Relaxed structures: K2NaLuF6

In K2NaLuF6, a fraction x of the K atoms was replaced by Cs. Every composition used one cell of 10 atoms with 2 of these sites, and the atoms and the lattice relaxed.

K2NaLuF6 (I4/m), relaxed in HSE06 (our DFT code):
{"group": "I4/m", "cell": {"a": 6.109, "c": 8.83}, "sites": [["F", "4e", 0, 0, 0.2587], ["F", "8h", 0.1795, 0.7008, 0.5], ["K", "4d", 0, 0.5, 0.25], ["Lu", "2b", 0, 0, 0.5], ["Na", "2a", 0, 0, 0]]}

K2NaLuF6 (I4/m), relaxed in SG4 (VASP):
{"group": "I4/m", "cell": {"a": 6.103, "c": 8.832}, "sites": [["F", "4e", 0, 0, 0.2586], ["F", "8h", 0.1785, 0.6995, 0.5], ["K", "4d", 0, 0.5, 0.25], ["Lu", "2b", 0, 0, 0.5], ["Na", "2a", 0, 0, 0]]}

K2NaLuF6 (I4/m), relaxed in HISS+SOC (our DFT code):
{"group": "I4/m", "cell": {"a": 6.084, "c": 8.803}, "sites": [["F", "4e", 0, 0, 0.2586], ["F", "8h", 0.1787, 0.6996, 0.5], ["K", "4d", 0, 0.5, 0.25], ["Lu", "2b", 0, 0, 0.5], ["Na", "2a", 0, 0, 0]]}

CsKNaLuF6 (I-4), relaxed in PBEsol (our DFT code):
{"group": "I-4", "cell": {"a": 6.196, "c": 8.903}, "sites": [["Cs", "2c", 0, 0.5, 0.25], ["F", "4e", 0, 0, 0.2607], ["F", "8g", 0.1996, 0.7218, 0.5174], ["K", "2d", 0, 0.5, 0.75], ["Lu", "2b", 0, 0, 0.5], ["Na", "2a", 0, 0, 0]]}

CsKNaLuF6 (I-4), relaxed in r2SCAN (our DFT code):
{"group": "I-4", "cell": {"a": 6.201, "c": 8.887}, "sites": [["Cs", "2c", 0, 0.5, 0.25], ["F", "4e", 0, 0, 0.2599], ["F", "8g", 0.2074, 0.7271, 0.5164], ["K", "2d", 0, 0.5, 0.75], ["Lu", "2b", 0, 0, 0.5], ["Na", "2a", 0, 0, 0]]}

CsKNaLuF6 (I-4), relaxed in SG4 (VASP):
{"group": "I-4", "cell": {"a": 6.249, "c": 8.962}, "sites": [["Cs", "2c", 0, 0.5, 0.25], ["F", "4e", 0, 0, 0.2611], ["F", "8g", 0.2008, 0.7238, 0.5162], ["K", "2d", 0, 0.5, 0.75], ["Lu", "2b", 0, 0, 0.5], ["Na", "2a", 0, 0, 0]]}

CsKNaLuF6 (I-4), relaxed in r2SCAN+SOC (our DFT code):
{"group": "I-4", "cell": {"a": 6.201, "c": 8.884}, "sites": [["Cs", "2c", 0, 0.5, 0.25], ["F", "4e", 0, 0, 0.2599], ["F", "8g", 0.2075, 0.7273, 0.5164], ["K", "2d", 0, 0.5, 0.75], ["Lu", "2b", 0, 0, 0.5], ["Na", "2a", 0, 0, 0]]}

CsKNaLuF6 (I-4), relaxed in HISS+SOC (our DFT code):
{"group": "I-4", "cell": {"a": 6.242, "c": 8.947}, "sites": [["Cs", "2c", 0, 0.5, 0.25], ["F", "4e", 0, 0, 0.2613], ["F", "8g", 0.2016, 0.7249, 0.5162], ["K", "2d", 0, 0.5, 0.75], ["Lu", "2b", 0, 0, 0.5], ["Na", "2a", 0, 0, 0]]}

Cs2NaLuF6 (Fm-3m), relaxed in HSE06 (our DFT code):
{"group": "Fm-3m", "cell": {"a": 9.071}, "sites": [["Cs", "8c", 0.25, 0.25, 0.25], ["F", "24e", 0, 0, 0.2635], ["Lu", "4b", 0, 0, 0.5], ["Na", "4a", 0, 0, 0]]}

Cs2NaLuF6 (Fm-3m), relaxed in SG4 (VASP):
{"group": "Fm-3m", "cell": {"a": 9.018}, "sites": [["Cs", "8c", 0.25, 0.25, 0.25], ["F", "24e", 0, 0, 0.2623], ["Lu", "4b", 0, 0, 0.5], ["Na", "4a", 0, 0, 0]]}

Cs2NaLuF6 (Fm-3m), relaxed in HISS+SOC (our DFT code):
{"group": "Fm-3m", "cell": {"a": 9.02}, "sites": [["Cs", "8c", 0.25, 0.25, 0.25], ["F", "24e", 0, 0, 0.2629], ["Lu", "4b", 0, 0, 0.5], ["Na", "4a", 0, 0, 0]]}
